Relaxed structures: amorphous Al49Si33Ta18 oxide

A learned potential made each cell by melting and quenching, and set its density. DFT then relaxed only the atoms.

A cell of the glass (Al13O50Si9Ta5), relaxed in r2SCAN:
77
Lattice="10.2633 0 0 0 10.2633 0 0 0 10.2633" pbc="T T T"
O 6.747 6.956 0.035
O 1.378 7.306 0.039
Si 4.822 10.099 0.098
O 8.709 0.265 0.209
Ta 10.159 8.55 0.209
O 2.974 4.638 0.251
Si 5.105 7.109 0.392
O 6.47 4.431 0.536
O 9.116 4.959 0.601
O 4.832 8.623 0.789
Si 9.935 1.092 0.914
Al 4.656 4.272 0.953
O 0.761 10.154 0.971
Al 7.598 5.668 1.128
O 4.801 0.821 1.345
O 4.802 6.008 1.503
O 9.124 8.09 1.681
O 9.639 1.742 2.342
O 4.729 3.28 2.488
Al 5.52 1.614 2.635
O 7.898 5.8 2.822
O 7.133 1.859 3.037
Al 8.602 8.362 3.425
Si 8.574 1.343 3.531
O 2.415 3.173 3.649
O 8.517 10.017 3.673
O 10.235 4.551 3.825
Si 3.999 3.071 3.971
O 9.875 7.357 4.119
O 4.534 1.488 4.204
Si 1.481 4.289 4.385
Ta 8.796 5.68 4.448
O 2.361 5.592 4.605
O 7.394 7.549 4.631
O 9.066 2.056 4.883
O 4.577 3.96 5.152
O 7.439 4.889 5.467
O 5.582 9.242 5.56
Al 0.464 7.619 5.686
Al 4.789 0.501 5.819
O 5.015 6.558 5.78
Si 6.251 7.815 5.804
O 1.198 3.579 5.852
Al 3.137 6.495 5.894
Al 5.788 4.87 6.012
O 2.129 7.863 5.984
Al 10.09 2.419 6.174
O 10.079 6.007 6.203
O 9.746 8.864 6.34
O 3.201 0.067 6.521
O 0.598 0.999 6.864
O 5.318 1.651 6.968
Al 0.763 4.824 7.122
O 6.866 7.487 7.259
O 2.516 5.581 7.419
Si 9.868 10.012 7.4
O 9.664 3.536 7.462
O 5.613 4.244 7.688
O 8.485 0.427 7.766
Ta 2.338 0.55 8.019
Al 4.501 2.754 7.973
O 2.773 2.356 8.094
O 0.683 9.66 8.637
O 7.735 5.082 8.714
Al 7.628 6.915 8.675
O 0.662 5.022 8.921
Al 7.602 0.827 9.184
O 7.635 2.676 9.222
Si 6.494 3.929 9.174
O 9.047 7.807 9.152
O 4.153 6.795 9.334
O 6.095 0.066 9.427
Ta 9.407 3.866 9.407
Ta 2.419 5.962 9.408
O 3.469 10.224 9.418
O 5.019 3.121 9.646
O 10.261 2.346 10.15

A cell of the glass (Al13O50Si9Ta5), relaxed in r2SCAN:
77
Lattice="10.2633 0 0 0 10.2633 0 0 0 10.2633" pbc="T T T"
O 2.734 7.418 0.148
Si 9.303 3.227 0.5
O 0.966 9.717 0.522
O 6.069 6.594 0.624
O 9.974 1.782 0.745
O 0.285 6.707 0.71
Ta 2.151 1.166 1.223
Si 9.216 5.97 1.151
Al 1.399 7.993 1.156
O 2.159 3.097 1.35
O 6.639 9.163 1.373
O 9.386 4.398 1.633
O 5.586 3.099 1.657
Al 6.706 7.516 1.952
O 8.308 6.843 2.088
O 3.743 1.2 2.254
O 1.192 0.874 2.798
O 1.746 7.87 2.873
Ta 4.699 2.605 3.184
O 6.016 7.343 3.534
O 4.833 4.214 4.143
O 5.904 1.495 4.181
Al 1.292 1.725 4.261
Si 1.768 7.264 4.362
O 2.926 2.378 4.618
O 0.058 3.016 4.669
O 2.804 6.064 4.653
O 0.266 6.81 4.827
Si 6.513 7.361 5.03
Al 4.239 5.399 5.305
O 7.936 6.68 5.342
O 2.214 8.44 5.475
Ta 6.719 0.544 5.589
O 6.551 8.94 5.584
O 0.747 0.791 5.684
O 8.441 1.164 5.834
O 5.332 6.705 5.995
Si 9.407 7.03 5.978
Ta 9.825 2.505 6.35
Al 3.054 2.784 6.324
O 9.333 8.599 6.372
O 4.006 4.224 6.742
Al 0.034 9.888 6.777
Si 2.558 8.478 7.044
O 5.927 1.059 7.091
O 1.391 2.86 7.07
O 3.355 1.326 7.318
O 8.809 3.713 7.301
O 9.758 6.184 7.296
O 4.086 8.913 7.423
O 1.578 9.614 7.693
O 2.147 7.092 7.8
Al 5.416 7.713 7.822
Al 1.677 1.199 7.951
O 10.07 0.913 8.087
O 6.897 6.889 8.257
Al 9.303 4.996 8.41
Al 4.46 4.405 8.494
O 4.426 6.369 8.549
Ta 4.643 0.61 8.729
O 5.877 9.196 8.97
O 4.654 2.651 9.109
Si 2.906 6.532 9.131
O 6.064 4.55 9.286
O 2.77 4.845 9.284
O 1.807 1.902 9.527
O 0.047 3.993 9.574
Si 6.756 6.017 9.592
O 8.41 9.792 9.776
O 8.4 5.703 9.869
O 3.483 0.196 10.048
Al 9.892 0.354 9.951
O 6.167 1.02 10.037
Al 1.745 3.595 9.994
Al 6.137 2.872 10.225
O 7.872 2.993 10.174
Si 6.873 9.781 10.195

A cell of the glass (Al15O53Si9Ta5), relaxed in r2SCAN:
82
Lattice="10.4505 0 0 0 10.4505 0 0 0 10.4505" pbc="T T T"
O 8.738 3.896 0.107
O 1.819 0.808 0.188
Al 8.837 2.202 0.221
Si 2.187 2.329 0.624
O 9.905 6.187 0.628
Ta 2.464 9.246 0.663
O 3.528 5.147 1.03
Ta 4.431 6.81 0.963
O 3.7 2.659 1.135
O 4.08 10.209 1.144
O 1.108 2.751 1.749
O 0.986 9.071 1.713
O 8.994 1.694 1.877
O 3.319 8.003 1.931
Al 10.016 6.016 2.351
O 5.492 1.36 2.517
O 5.458 6.623 2.499
Si 4.869 10.295 2.571
O 0.924 5.111 2.992
O 8.619 5.162 3.039
Si 1.273 3.574 3.132
O 6.022 4.251 3.127
O 5.951 9.224 3.085
Ta 4.68 2.897 3.22
Si 9.425 1.447 3.403
O 9.892 7.476 3.434
Al 0.456 8.995 3.417
O 10.288 0.145 3.646
O 2.806 3.257 3.653
Al 5.72 7.68 3.844
O 3.73 10.358 3.759
Si 7.282 4.99 3.869
O 10.422 2.89 4.067
O 8.227 1.538 4.464
O 7.109 6.552 4.527
O 1.764 8.748 4.556
O 5.388 2.418 4.848
Al 9.012 6.988 4.93
Si 3.189 9.346 4.908
O 4.293 8.01 5.07
O 7.736 3.983 5.158
Al 7.026 2.283 5.432
Al 9.567 3.776 5.533
O 3.809 5.16 5.688
O 9.89 5.562 5.805
O 9.004 8.327 5.937
O 3.355 2.51 6.281
O 3.185 10.206 6.3
Al 3.956 6.748 6.429
Si 3.175 4.06 6.674
O 9.759 2.8 7.012
O 1.546 4.266 6.962
O 7.189 1.787 7.114
Si 3.29 1.146 7.173
Al 0.571 5.873 7.244
O 2.345 6.868 7.229
O 5.334 7.015 7.473
Al 9.256 8.686 7.591
O 1.821 1.435 7.895
Al 8.85 1.495 7.963
O 9.784 10.371 7.98
O 4.601 1.029 8.107
O 3.862 4.335 8.117
O 0.095 7.457 8.068
Al 0.756 3.204 8.33
O 7.688 8.5 8.394
Al 6.164 1.677 8.642
Al 1.78 7.786 8.623
O 10.414 4.883 8.731
Ta 6.516 7.162 8.928
Al 0.803 0.489 9.001
O 7.996 5.959 9.156
O 1.604 9.398 9.215
O 10.211 1.972 9.382
O 7.763 1.387 9.463
O 5.625 2.921 9.742
O 2.129 3.306 9.744
Si 9.261 5.258 9.921
O 5.33 5.62 9.905
Ta 4.199 4.055 9.957
O 2.862 7.555 10.024
O 5.699 8 10.393

A cell of the glass (Al13O50Si9Ta5), relaxed in r2SCAN:
77
Lattice="10.2633 0 0 0 10.2633 0 0 0 10.2633" pbc="T T T"
O 7.854 6.534 0.304
Si 3.813 6.615 0.589
O 9.827 8.244 0.599
O 8.109 3.435 0.665
O 1.472 1.718 1.003
O 4.09 8.194 1.049
O 7.267 9.057 0.957
O 10.144 5.282 1.223
Si 8.432 7.826 1.25
Al 4.475 2.031 1.403
O 5.407 3.689 1.45
O 3.551 0.486 1.836
O 6.149 1.309 1.762
Al 6.919 2.926 1.828
O 3.554 5.667 1.946
Si 3.73 9.208 2.23
Al 6.666 9.997 2.431
O 3.554 2.879 2.712
Al 0.384 4.905 2.833
O 8.555 7.535 2.829
Ta 1.824 1.777 2.854
O 2.329 8.77 2.935
Ta 4.75 4.635 3.146
O 1.074 3.413 3.19
O 5.149 9.114 3.174
O 6.902 3.686 3.446
O 0.966 6.418 3.433
O 7.933 0.181 3.476
O 0.273 0.83 3.522
O 5.609 6.266 3.501
O 9.182 4.995 3.883
Si 1.893 7.639 4.032
Al 9.45 6.932 4.238
Si 9.134 0.768 4.385
Al 4.993 7.666 4.37
O 2.84 1.069 4.49
Si 8.156 3.837 4.505
O 8.793 2.374 4.663
O 3.289 7.263 4.704
O 0.589 8.093 4.954
O 4.502 4.356 5.051
O 9.301 10.176 5.738
O 7.706 4.447 5.943
O 8.695 6.907 5.867
O 5.629 8.206 5.873
O 1.327 2.772 5.976
Ta 2.494 1.254 6.292
Al 0.159 9.02 6.425
O 1.612 9.995 6.618
Si 8.64 5.544 6.737
O 10.176 4.999 6.767
Al 4.611 4.575 6.871
O 4.109 1.079 7.281
Si 5.186 7.769 7.338
O 2.88 4.686 7.407
Ta 1.259 3.842 7.525
O 5.43 6.11 7.491
O 3.748 8.264 7.807
O 5.267 3.285 7.916
O 0.563 8.13 7.999
O 1.794 2.095 8.309
O 8.053 5.599 8.316
Si 4.973 1.801 8.481
O 6.364 8.175 8.527
Al 2.292 8.149 8.736
O 6.173 0.829 8.945
O 8.788 9.866 8.893
O 0.055 4.012 9.107
Al 6.53 6.433 9.135
Al 7.137 9.688 9.282
Al 10.224 9.117 9.423
O 1.716 9.732 9.556
Al 2.203 1.183 9.781
O 3.968 1.805 9.875
O 2.54 6.809 9.861
Ta 9.027 4.823 10.143
O 5.175 6.122 10.158

A cell of the glass (Al13O50Si9Ta5), relaxed in r2SCAN:
77
Lattice="10.2633 0 0 0 10.2633 0 0 0 10.2633" pbc="T T T"
O 7.729 0.57 0.059
O 1.572 7.209 0.121
O 6.111 8.316 0.142
Al 8.102 8.677 0.083
Ta 4.16 9.406 0.131
O 2.274 10.019 0.434
O 4.16 6.466 0.66
O 8.141 6.945 0.715
O 9.696 9.393 0.657
Al 1.718 1.47 0.868
Ta 6.083 6.543 0.88
Al 1.04 8.677 0.959
Al 8.923 5.4 1.123
Al 8.922 0.648 1.515
O 3.096 2.129 1.65
O 7.252 4.817 1.589
O 0.267 1.52 1.938
O 5.644 2.717 1.926
O 4.528 9.296 1.985
O 8.343 2.466 2.098
Si 7.014 3.396 2.38
O 7.964 9.849 2.542
O 9.742 4.817 2.618
O 1.321 8.482 2.604
Si 4.197 2.573 2.741
O 6.061 7.197 2.651
Al 9.99 2.97 2.915
O 3.896 4.076 3.308
Si 5.049 8.356 3.252
O 4.411 1.525 3.945
O 1.29 3.404 3.899
O 9.017 7.321 3.895
O 3.856 7.554 3.881
O 7.082 3.708 3.98
Al 10.102 5.96 3.966
O 1.605 6.16 4.02
Al 2.166 7.923 3.972
Al 2.572 4.702 4.156
Ta 8.287 9.02 4.227
O 5.902 9.292 4.281
O 9.762 9.997 4.605
O 9.387 2.598 4.66
Al 5.458 0.636 5
O 7.103 1.271 5.006
Si 7.769 2.699 5.056
O 1.971 8.844 5.387
O 9.943 5.047 5.477
Ta 0.828 3.123 5.766
Al 0.772 9.909 5.867
O 2.48 4.211 5.977
O 1.219 1.412 6.11
O 7.829 8.815 6.087
O 7.781 3.503 6.488
O 4.938 0.809 6.676
Al 9.02 4.781 6.87
O 5.135 4.81 7.028
O 10.168 9.457 7.279
Si 8.586 9.329 7.431
Al 3.466 4.399 7.507
O 0.08 3.75 7.627
O 8.026 0.619 7.676
O 7.926 5.588 7.884
Si 4.765 1.577 8.039
O 3.72 2.774 8.103
Ta 6.527 4.374 8.116
O 6.261 2.31 8.54
O 2.889 5.53 8.682
O 8.162 8.441 8.665
Si 7.684 1.449 8.974
O 8.578 2.788 9.176
O 3.622 8.128 9.165
O 4.651 0.578 9.339
Si 10.133 3.361 9.281
O 6.006 5.122 9.683
O 0.984 2.335 9.755
Si 2.96 6.707 9.766
O 9.897 4.678 10.147

A cell of the glass (Al13O50Si9Ta5), relaxed in r2SCAN:
77
Lattice="10.2633 0 0 0 10.2633 0 0 0 10.2633" pbc="T T T"
O 1.062 7.235 0
O 8.32 9.333 0.124
Ta 6.919 0.657 0.162
O 9.85 4.12 0.181
O 2.276 4.806 0.484
Al 9.868 8.366 0.463
O 8.714 6.922 0.594
Ta 2.359 8.862 0.809
O 5.902 9.392 0.848
O 5.425 1.662 0.867
O 1.628 1.934 0.903
Si 1.694 6.192 1.141
Ta 7.096 7.994 1.215
Al 9.275 5.376 1.288
O 5.955 6.554 1.367
O 2.91 7.187 1.598
O 7.966 1.154 1.739
O 5.038 4.081 1.895
O 0.424 8.673 2.024
O 0.495 5.769 2.13
O 2.766 10.051 2.124
Si 5.056 2.523 2.181
O 7.954 4.804 2.325
Al 6.164 5.231 2.43
Al 1.943 1.281 2.557
O 3.617 2.209 2.91
O 7.659 8.201 2.902
Si 7.644 1.493 3.267
O 6.23 2.298 3.323
O 1.277 2.738 3.469
Al 0.478 8.79 3.8
O 0.725 0.364 3.865
O 8.733 2.595 3.936
Al 2.795 3.361 4.047
Al 8.046 4.278 4.004
O 2.874 5.07 3.986
O 7.748 0.306 4.267
O 6.407 5.06 4.266
O 1.716 7.637 4.434
Al 0.125 1.929 4.529
Al 7.481 8.897 4.537
O 5.782 8.437 4.747
Si 2.45 6.312 4.944
O 9.308 8.431 4.9
O 9.192 4.938 5.102
O 3.314 2.56 5.615
O 3.99 6.617 5.567
Al 5.512 5.39 5.806
O 5.831 1.199 6.114
O 0.627 2.502 6.088
O 1.558 5.581 6.149
Si 5.078 7.891 6.075
Si 4.749 2.352 6.495
O 5.357 3.83 6.537
O 7.503 9.237 6.516
Ta 10.069 5.068 6.682
O 6.066 6.754 6.735
Al 9.098 8.362 6.653
O 4.307 8.98 6.964
Si 6.948 0.427 7.051
O 8.207 1.467 7.077
Al 2.093 2.202 7.051
O 9.401 6.694 7.198
O 1.94 0.465 7.746
O 9.945 9.408 7.684
O 3.966 1.695 7.774
O 9.126 3.845 7.819
Al 3.721 10.16 8.102
Si 8.779 2.341 8.314
O 1.803 3.426 8.303
O 6.313 0.22 8.544
Si 0.556 0.114 8.553
O 10.17 1.608 8.854
O 7.749 2.202 9.528
O 3.437 9.398 9.65
O 0.78 9.671 9.997
Ta 1.246 3.377 10.097
